Relaxed structures: P42/mnm ZnF2(100) on P21/c Ca3WO6(010)

3 cells of ZnF2(100) on 1 of Ca3WO6(010), with [01-1] along [100]; the film is strained by +3.0% and −3.0% in the plane and +0.2% along its normal. The learned potential PET-MAD placed the film on the substrate, for up to three pairs of terminations. DFT then relaxed up to 6 Å on each side of the interface, with the rest of the substrate held and the rest of the film rigid, and the same atoms of each slab alone.

The interface (21 Ca, 48 F, 42 O, 7 W and 24 Zn atoms), relaxed in r2SCAN+rVV10:
142
Lattice="5.5181 0 0 -0.049 7.967 0 0 0 53.76" pbc="T T F"
O 3.749 7.2 7.291
O 1.146 0.306 7.811
O 3.401 1.782 8.434
W 2.743 7.961 8.549
Ca -0.034 6.349 8.573
Ca 2.848 3.916 8.88
O 2.144 6.034 8.984
Ca 0.05 1.694 9.271
O 4.71 4.478 9.896
O 4.231 7.63 9.867
O 1.778 0.382 10.38
O 1.512 3.42 10.56
Ca 2.775 6.134 11.204
O 4.821 2.172 11.4
W 5.488 3.963 11.634
Ca 5.458 7.935 11.701
Ca 2.615 1.905 11.938
O 0.619 5.74 11.917
O 3.917 4.434 12.569
O 3.631 7.401 12.934
O 0.896 3.417 13.236
O 1.186 0.404 13.522
O 3.387 1.795 14.226
Ca 5.389 6.024 14.19
W 2.759 0 14.537
Ca 2.735 3.983 14.537
O 2.082 6.172 14.849
Ca 0.08 1.944 14.885
O 4.283 7.563 15.553
O 4.573 4.55 15.839
O 1.838 0.566 16.141
O 1.548 3.579 16.427
O 4.866 2.189 17.132
Ca 2.815 5.927 17.096
Ca 0 0 17.443
W -0.025 3.983 17.443
Ca 2.654 2.04 17.791
O 0.604 5.778 17.754
O 3.921 4.388 18.459
O 3.631 7.401 18.745
O 0.896 3.417 19.047
O 1.186 0.404 19.333
O 3.387 1.795 20.038
Ca 5.389 6.024 20.001
W 2.759 0 20.349
Ca 2.735 3.983 20.349
Ca 0.08 1.944 20.697
O 2.082 6.172 20.66
O 4.283 7.563 21.365
O 4.573 4.55 21.651
O 1.84 0.562 21.945
O 1.549 3.568 22.246
O 4.876 2.188 22.94
Ca 2.83 5.964 22.923
W -0.025 3.984 23.245
Ca -0.039 7.955 23.234
Ca 2.666 2.005 23.596
O 0.626 5.771 23.554
O 3.922 4.42 24.265
O 3.716 7.403 24.589
O 0.847 3.432 24.889
O 1.254 0.379 25.066
O 3.395 1.817 25.755
Ca 5.376 6.015 25.781
Ca 2.676 3.997 26.097
W 2.698 7.95 26.186
Ca 0.004 1.797 26.369
O 2.065 6.218 26.444
O 4.396 7.585 27.15
F 4.451 4.534 27.372
O 1.914 0.777 27.652
F 1.847 3.796 28.147
F 5.152 1.864 28.548
Zn 5.035 7.757 28.921
Zn 1.604 2.018 29.147
Zn 3.462 4.67 29.104
F 4.971 5.751 29.797
F 1.083 0.27 30.144
F 3.189 2.95 30.057
F 2.241 5.652 30.338
F 3.908 0.326 30.406
F 0.536 2.998 30.608
Zn 0.598 4.853 31.316
Zn 4.353 2.142 31.393
Zn 2.354 7.462 31.415
F 4.458 4.057 32.249
F 2.665 1.349 32.33
F 0.765 6.6 32.316
F 5.415 1.318 32.8
F 1.703 4.033 32.814
F 3.528 6.667 32.794
Zn 1.526 2.16 33.718
Zn 3.349 4.816 33.718
Zn 5.172 7.471 33.718
F 1.333 0.329 34.654
F 3.156 2.984 34.654
F 4.979 5.64 34.654
F 4.093 0.328 35.129
F 0.398 2.984 35.129
F 2.221 5.64 35.129
Zn 4.285 2.159 36.064
Zn 0.59 4.814 36.064
Zn 2.413 7.47 36.064
F 2.657 1.333 37.001
F 4.48 3.989 37.001
F 0.785 6.645 37.001
F 5.415 1.334 37.473
F 1.72 3.99 37.473
F 3.543 6.646 37.473
Zn 1.526 2.16 38.409
Zn 3.349 4.816 38.409
Zn 5.172 7.471 38.409
F 1.333 0.329 39.346
F 3.156 2.984 39.346
F 4.979 5.64 39.346
F 4.093 0.328 39.82
F 0.398 2.984 39.82
F 2.221 5.64 39.82
Zn 4.285 2.159 40.755
Zn 0.59 4.814 40.755
Zn 2.413 7.47 40.755
F 2.635 1.354 41.658
F 4.458 4.01 41.658
F 0.763 6.666 41.658
F 5.389 1.355 42.201
F 1.694 4.011 42.201
F 3.517 6.667 42.201
Zn 1.531 2.158 43.101
Zn 3.354 4.814 43.101
Zn 5.177 7.47 43.101
F 1.397 0.284 43.97
F 3.22 2.939 43.97
F 5.043 5.595 43.97
F 4.193 0.245 44.611
F 0.498 2.901 44.611
F 2.321 5.556 44.611
Zn 4.261 2.21 45.489
Zn 0.566 4.865 45.489
Zn 2.389 7.521 45.489
F 2.886 1.22 46.43
F 4.71 3.875 46.43
F 1.014 6.531 46.43

The strained slab of P42/mnm ZnF2(100) alone (48 F and 24 Zn atoms), relaxed in r2SCAN+rVV10:
72
Lattice="5.5181 0 0 -0.049 7.967 0 0 0 32" pbc="T T F"
F 0.116 1.229 6.82
F 1.939 3.884 6.819
F 3.761 6.54 6.821
Zn 1.486 2.222 7.76
Zn 3.308 4.878 7.76
Zn 5.131 7.533 7.76
F 1.428 0.223 8.621
F 3.251 2.878 8.621
F 5.075 5.535 8.621
F 4.145 0.274 9.278
F 0.451 2.929 9.278
F 2.272 5.586 9.278
Zn 4.27 2.154 10.145
Zn 0.574 4.809 10.145
Zn 2.397 7.465 10.145
F 2.606 1.353 11.038
F 4.43 4.009 11.039
F 0.733 6.665 11.037
F 5.37 1.352 11.586
F 1.674 4.008 11.587
F 3.499 6.664 11.586
Zn 1.506 2.154 12.485
Zn 3.329 4.81 12.485
Zn 5.152 7.466 12.485
F 1.313 0.323 13.421
F 3.136 2.979 13.421
F 4.959 5.635 13.421
F 4.073 0.323 13.896
F 0.378 2.978 13.896
F 2.201 5.634 13.896
Zn 4.265 2.153 14.831
Zn 0.57 4.809 14.831
Zn 2.393 7.465 14.831
F 2.637 1.328 15.768
F 4.46 3.983 15.768
F 0.765 6.639 15.768
F 5.395 1.329 16.24
F 1.7 3.985 16.24
F 3.523 6.64 16.24
Zn 1.506 2.154 17.176
Zn 3.329 4.81 17.176
Zn 5.152 7.466 17.176
F 1.313 0.323 18.113
F 3.136 2.979 18.113
F 4.959 5.635 18.113
F 4.073 0.323 18.587
F 0.378 2.978 18.587
F 2.201 5.634 18.587
Zn 4.265 2.153 19.522
Zn 0.57 4.809 19.522
Zn 2.393 7.465 19.522
F 2.615 1.349 20.425
F 4.439 4.005 20.425
F 0.743 6.66 20.425
F 5.369 1.35 20.968
F 1.674 4.006 20.968
F 3.497 6.661 20.968
Zn 1.511 2.153 21.868
Zn 3.334 4.808 21.868
Zn 5.157 7.464 21.868
F 1.377 0.278 22.737
F 3.201 2.934 22.737
F 5.024 5.59 22.737
F 4.173 0.239 23.378
F 0.478 2.895 23.378
F 2.301 5.551 23.378
Zn 4.242 2.204 24.256
Zn 0.546 4.86 24.256
Zn 2.369 7.516 24.256
F 2.866 1.214 25.197
F 4.69 3.87 25.197
F 0.994 6.525 25.197

The interface (21 Ca, 48 F, 42 O, 7 W and 24 Zn atoms), relaxed in r2SCAN+rVV10:
142
Lattice="5.5181 0 0 -0.049 7.967 0 0 0 51.84" pbc="T T F"
O 0.606 3.938 6.676
O 1.23 0.203 6.763
O 3.312 1.771 7.213
Ca 2.671 3.963 7.353
Ca 0.148 5.954 7.399
Ca -0.004 2.08 7.664
O 2.414 6.21 7.841
W 2.682 0.155 7.862
O 4.418 7.691 8.389
O 4.513 4.571 8.953
O 1.937 0.573 9.443
O 1.608 3.686 9.47
O 4.903 2.21 10.093
Ca 2.814 5.79 10.188
W -0.005 3.988 10.44
Ca 5.451 0.039 10.483
O 0.58 5.817 10.758
Ca 2.705 2.197 10.909
O 3.951 4.345 11.549
O 3.631 7.401 11.787
O 0.896 3.417 12.089
O 1.186 0.404 12.376
Ca 5.389 6.024 13.044
O 3.387 1.795 13.08
W 2.759 0 13.391
Ca 2.735 3.983 13.391
Ca 0.08 1.944 13.739
O 2.082 6.172 13.702
O 4.283 7.563 14.407
O 4.573 4.55 14.693
O 1.838 0.566 14.995
O 1.548 3.579 15.281
Ca 2.815 5.927 15.949
O 4.866 2.189 15.986
Ca 0 0 16.297
W -0.025 3.983 16.297
Ca 2.654 2.04 16.645
O 0.604 5.778 16.608
O 3.921 4.388 17.313
O 3.631 7.401 17.599
O 0.896 3.417 17.901
O 1.186 0.404 18.187
O 3.387 1.795 18.892
Ca 5.389 6.024 18.855
W 2.759 0 19.203
Ca 2.735 3.983 19.203
O 2.082 6.172 19.514
Ca 0.08 1.944 19.55
O 4.283 7.563 20.218
O 4.573 4.55 20.505
O 1.847 0.543 20.833
O 1.518 3.638 21.015
Ca 2.804 5.841 21.71
O 4.924 2.143 21.77
W 5.492 3.963 22.139
Ca -0.023 7.925 22.154
Ca 2.696 2.201 22.276
O 0.618 5.742 22.484
O 3.872 4.296 23.068
O 0.93 3.364 23.648
O 3.717 7.118 23.575
O 1.06 0.142 24.184
O 3.172 1.684 24.387
Ca 5.481 5.815 24.843
W 2.729 7.881 24.905
Ca 2.765 3.926 25.103
Ca 0.042 1.878 25.488
O 2.194 6.168 25.663
O 4.798 3.884 25.921
O 3.923 0.316 26.291
F 1.412 0.455 26.711
F 1.971 2.828 26.79
F 5.221 6.183 27.048
Zn 3.091 1.385 27.75
Zn 5.071 4.195 27.727
Zn 1.462 6.636 27.707
F 4.857 2.193 28.419
F 1.259 4.819 28.611
F 2.934 7.475 28.691
F 3.943 4.81 29.198
F 0.273 7.516 29.233
F 2.162 2.128 29.313
Zn 0.415 1.388 30.04
Zn 2.266 4.038 30.125
Zn 4.13 6.705 30.064
F 4.282 0.624 30.946
F 0.545 3.251 30.919
F 2.46 5.889 30.995
F 1.513 0.603 31.546
F 5.204 5.888 31.506
F 3.35 3.255 31.554
Zn 3.197 1.389 32.418
Zn 5.02 4.045 32.418
Zn 1.325 6.7 32.418
F 4.827 2.213 33.355
F 1.132 4.869 33.355
F 2.955 7.525 33.355
F 2.068 2.213 33.829
F 3.891 4.869 33.829
F 0.196 7.524 33.829
Zn 0.438 1.388 34.764
Zn 2.26 4.044 34.764
Zn 4.084 6.699 34.764
F 4.328 0.562 35.701
F 0.633 3.218 35.701
F 2.456 5.874 35.701
F 1.568 0.564 36.173
F 3.391 3.219 36.173
F 5.214 5.875 36.173
Zn 3.197 1.389 37.11
Zn 5.02 4.045 37.11
Zn 1.325 6.7 37.11
F 4.827 2.213 38.047
F 1.132 4.869 38.047
F 2.955 7.525 38.047
F 2.068 2.213 38.521
F 3.891 4.869 38.521
F 0.196 7.524 38.521
Zn 0.438 1.388 39.456
Zn 2.26 4.044 39.456
Zn 4.084 6.699 39.456
F 4.306 0.583 40.358
F 0.611 3.239 40.358
F 2.434 5.895 40.358
F 1.542 0.585 40.901
F 3.365 3.24 40.901
F 5.188 5.896 40.901
Zn 3.201 1.387 41.802
Zn 5.024 4.043 41.802
Zn 1.329 6.699 41.802
F 4.891 2.168 42.671
F 1.196 4.824 42.671
F 3.019 7.48 42.671
F 2.169 2.13 43.312
F 3.992 4.785 43.312
F 0.297 7.441 43.312
Zn 0.414 1.439 44.19
Zn 2.237 4.095 44.19
Zn 4.06 6.75 44.19
F 4.557 0.449 45.13
F 0.862 3.104 45.13
F 2.685 5.76 45.13
